Relaxed point defects in MgBeTe2 (I-42d)

Each is one defect in a periodic cell, named by the atoms that it adds and removes. Nearby atoms may have rearranged, and its site needn't be the most stable one. Unless it was free, the lattice is the bulk crystal's, which may come from another functional.

Sb in place of one Mg atom (Be12Mg11SbTe24, atomic moments summing to 0.5 μB), relaxed in HSE06:
48
Lattice="3.0645 -9.1936 -5.8421 3.0645 9.1936 -5.8421 9.1936 -3.0645 5.8421" pbc="T T T"
Mg 6.2 -3.074 -8.726
Te 4.616 -4.85 -7.299
Te 7.679 -1.221 -7.309
Te 4.61 1.28 -7.289
Be 6.124 -6.148 -5.828
Mg 3.075 -3.051 -5.836
Mg 9.191 -3.037 -5.839
Be 6.141 0.006 -5.84
Mg 3.065 3.064 -5.817
Mg 9.205 3.089 -5.79
Be 6.23 6.049 -5.815
Te 4.856 -7.712 -4.476
Te 7.39 -4.581 -4.399
Te 4.892 -1.525 -4.382
Te 10.996 -1.498 -4.378
Te 7.399 1.531 -4.354
Te 4.898 4.578 -4.373
Te 13.383 -4.706 -4.232
Be 6.112 -9.166 -2.977
Mg 3.115 -6.187 -2.983
Mg 9.179 -6.103 -2.923
Be 6.148 -3.07 -2.922
Be 12.228 -3.001 -2.871
Mg 3.109 0.031 -2.921
Mg 9.201 0.016 -2.88
Be 6.147 3.06 -2.902
Te 10.533 -10.166 -1.578
Te 1.754 -1.979 -1.551
Te 7.598 -7.867 -1.479
Te 4.64 -4.376 -1.483
Te 7.671 4.349 -1.454
Te 10.717 -4.305 -1.44
Te 7.669 -1.81 -1.445
Te 4.619 1.82 -1.441
Te 10.751 1.834 -1.431
Sb 11.832 5.818 -0.448
Be 9.101 -9.075 0.019
Be 9.191 -3.056 0.024
Mg 6.104 -0.035 0.009
Be 9.145 3.05 -0.01
Te 7.905 1.541 1.434
Te 10.467 -7.675 1.458
Te 7.99 -4.592 1.503
Te 4.337 -1.57 1.484
Te 10.439 -1.52 1.503
Be 9.255 -6.163 2.921
Be 9.207 0.085 2.901
Mg 6.188 -3.06 2.961

Sb in place of one Mg atom (Be12Mg11SbTe24, charge -1), relaxed in HSE06:
48
Lattice="3.0645 -9.1936 -5.8421 3.0645 9.1936 -5.8421 9.1936 -3.0645 5.8421" pbc="T T T"
Mg 6.027 -3.008 -8.83
Be 9.179 -0.047 -8.765
Mg 6.083 3.004 -8.771
Te 4.592 -4.846 -7.288
Te 7.611 -1.252 -7.321
Te 4.566 1.225 -7.298
Mg 9.193 -3.017 -5.876
Be 12.21 -0.023 -5.854
Be 6.194 -6.042 -5.841
Mg 3.082 -3.024 -5.791
Be 6.093 -0.019 -5.807
Mg 9.254 2.993 -5.776
Be 6.211 5.921 -5.811
Te 13.432 -4.565 -4.375
Te 7.4 -4.497 -4.375
Te 10.966 -1.528 -4.359
Te 5 -7.564 -4.345
Te 4.781 -1.422 -4.28
Te 7.379 1.517 -4.349
Te 4.843 4.559 -4.333
Mg 9.161 -6.093 -2.916
Be 12.206 -3.135 -2.916
Be 6.072 -3.026 -2.923
Mg 9.168 -0.015 -2.868
Be 12.256 2.935 -2.923
Be 6.132 3.063 -2.893
Mg 9.207 6.127 -2.905
Mg 2.792 0.186 -2.683
Te 1.854 -2.256 -1.69
Te 10.628 -10.31 -1.557
Te 7.646 -7.962 -1.488
Te 4.684 -4.478 -1.465
Te 7.656 4.348 -1.464
Te 10.674 -4.324 -1.404
Te 7.611 -1.819 -1.429
Te 4.628 1.846 -1.417
Te 10.686 1.818 -1.425
Sb 0.627 0.226 -0.638
Be 9.158 -3.065 0.021
Mg 6.092 -0.013 0.035
Mg 12.256 0.002 -0.028
Be 9.157 3.124 0.058
Te 10.437 -7.735 1.403
Te 4.292 -1.599 1.446
Te 10.386 -1.452 1.395
Te 7.872 1.578 1.438
Te 7.969 -4.62 1.525
Be 9.153 0.083 2.884

Sb in place of one Mg atom (Be12Mg11SbTe24, charge -2, atomic moments summing to 0.5 μB), relaxed in HSE06:
48
Lattice="3.0645 -9.1936 -5.8421 3.0645 9.1936 -5.8421 9.1936 -3.0645 5.8421" pbc="T T T"
Mg 6.082 -3.014 -8.758
Be 9.191 -0.027 -8.784
Te 4.616 -4.864 -7.276
Te 7.644 -1.249 -7.261
Te 4.611 1.257 -7.285
Mg 3.095 3.119 -5.902
Be 6.11 -6.177 -5.761
Mg 3.091 -3.032 -5.817
Mg 9.191 -3.042 -5.828
Be 6.081 -0.033 -5.775
Mg 9.204 3.036 -5.757
Be 6.267 5.942 -5.709
Te 4.887 -7.782 -4.433
Te 7.353 -4.544 -4.372
Te 13.543 -4.543 -4.361
Te 11.005 -1.514 -4.366
Te 4.736 -1.424 -4.258
Te 7.372 1.507 -4.31
Te 4.863 4.539 -4.28
Mg 3.155 -6.257 -2.981
Mg 9.151 -6.093 -2.91
Be 12.29 -3.104 -2.922
Be 6.052 -3.035 -2.918
Mg 9.203 -0.008 -2.855
Be 6.109 3.016 -2.833
Mg 9.525 6.019 -2.706
Mg 2.609 0.173 -2.614
Te 10.474 -9.992 -1.701
Te 7.582 -7.879 -1.456
Te 10.72 -4.306 -1.458
Te 1.836 -2.259 -1.541
Te 10.72 1.868 -1.464
Te 7.666 4.357 -1.451
Te 4.66 -4.45 -1.438
Te 7.609 -1.806 -1.45
Te 4.573 1.772 -1.383
Be 9.106 -9.086 0.015
Be 9.19 -3.045 -0.038
Be 9.214 3.186 0.035
Mg 6.078 -0.055 0.104
Te 10.398 -1.395 1.335
Te 10.502 -7.739 1.44
Te 8.057 -4.662 1.412
Te 7.9 1.655 1.377
Te 4.404 -1.689 1.591
Be 9.179 0.183 2.835
Be 9.289 -6.235 2.91
Sb 9.17 -3.07 4.611

Sb in place of one Mg atom (Be12Mg11SbTe24, charge -3), relaxed in HSE06:
48
Lattice="3.0645 -9.1936 -5.8421 3.0645 9.1936 -5.8421 9.1936 -3.0645 5.8421" pbc="T T T"
Mg 6.142 -3.054 -8.823
Mg 6.202 2.915 -8.796
Be 9.247 -0.087 -8.733
Te 4.706 -4.939 -7.329
Te 7.706 -1.354 -7.264
Te 4.657 1.146 -7.264
Mg 3.114 3 -5.852
Be 6.119 6.075 -5.899
Mg 9.267 -3.147 -5.784
Be 6.152 -0.171 -5.751
Be 6.359 -6.183 -5.743
Mg 3.233 -3.145 -5.744
Mg 9.207 2.998 -5.728
Be 12.302 -0.318 -5.621
Te 5.003 -7.731 -4.386
Te 13.682 -4.442 -4.445
Te 4.871 4.531 -4.38
Te 7.362 1.465 -4.301
Te 7.603 -4.733 -4.227
Te 4.933 -1.606 -4.243
Te 10.883 -1.608 -4.114
Be 6.223 -3.153 -2.903
Be 12.287 -3.212 -2.87
Te 10.464 -9.45 -2.78
Mg 9.425 -6.542 -2.834
Be 6.052 2.975 -2.849
Mg 9.13 0.028 -2.719
Te 7.668 4.415 -1.651
Te 1.727 -1.886 -1.595
Te 10.875 1.851 -1.54
Te 10.798 -4.504 -1.401
Te 4.658 -4.449 -1.439
Te 4.587 1.656 -1.407
Te 7.616 -8.084 -1.258
Te 7.696 -1.879 -1.321
Mg 1.3 0.817 -1.314
Sb 10.727 -11.279 -0.677
Be 9.452 3.439 -0.294
Be 9.309 -3.124 0.048
Mg 6.242 -0.003 0.199
Te 8.25 1.908 0.978
Te 10.539 -7.797 1.44
Te 4.296 -1.621 1.425
Te 8.038 -4.647 1.471
Te 10.652 -1.644 1.528
Be 9.518 0.324 2.339
Be 9.394 -6.16 2.875
Mg 6.276 -2.984 2.911
